Relaxed crystal structures

Ca3AsP (P21/c), relaxed in r2SCAN+rVV10:
{"group": "P2_1/c", "cell": {"a": 8.356, "b": 7.879, "c": 8.093, "beta": 98.26}, "sites": [["Ca", "4e", 0.0609, 0.0098, 0.222], ["Ca", "4e", 0.2769, 0.1103, 0.5876], ["Ca", "4e", 0.3758, 0.6962, 0.4969], ["As", "4e", 0.4169, 0.0746, 0.262], ["P", "4e", 0.056, 0.7187, 0.0111]]}

Cs2AsP2 (Fmmm), relaxed in r2SCAN+rVV10:
{"group": "Fmmm", "cell": {"a": 9.554, "b": 10.129, "c": 14.971}, "sites": [["Cs", "8f", 0.25, 0.25, 0.25], ["Cs", "8h", 0, 0.2158, 0], ["As", "8i", 0, 0, 0.3497], ["P", "16n", 0.2038, 0, 0.4284]]}

Ca2BeAsP (Cmc21), relaxed in r2SCAN+rVV10:
{"group": "Cmc2_1", "cell": {"a": 3.904, "b": 15.936, "c": 6.996}, "sites": [["Ca", "4a", 0, 0.0265, 0], ["Ca", "4a", 0, 0.2133, 0.3201], ["Be", "4a", 0, 0.3821, 0.0989], ["As", "4a", 0, 0.4233, 0.7914], ["P", "4a", 0, 0.1582, 0.7182]]}

Ca2BeAsP (C2/m), relaxed in r2SCAN+rVV10:
{"group": "I2/m", "cell": {"a": 11.801, "b": 5.814, "c": 6.054, "beta": 91.11}, "sites": [["Ca", "4i", 0.3588, 0, 0.201], ["Ca", "4i", 0.8625, 0, 0.3089], ["Be", "4g", 0, 0.235, 0], ["P", "4i", 0.1089, 0, 0.2045], ["As", "4i", 0.6109, 0, 0.2946]]}
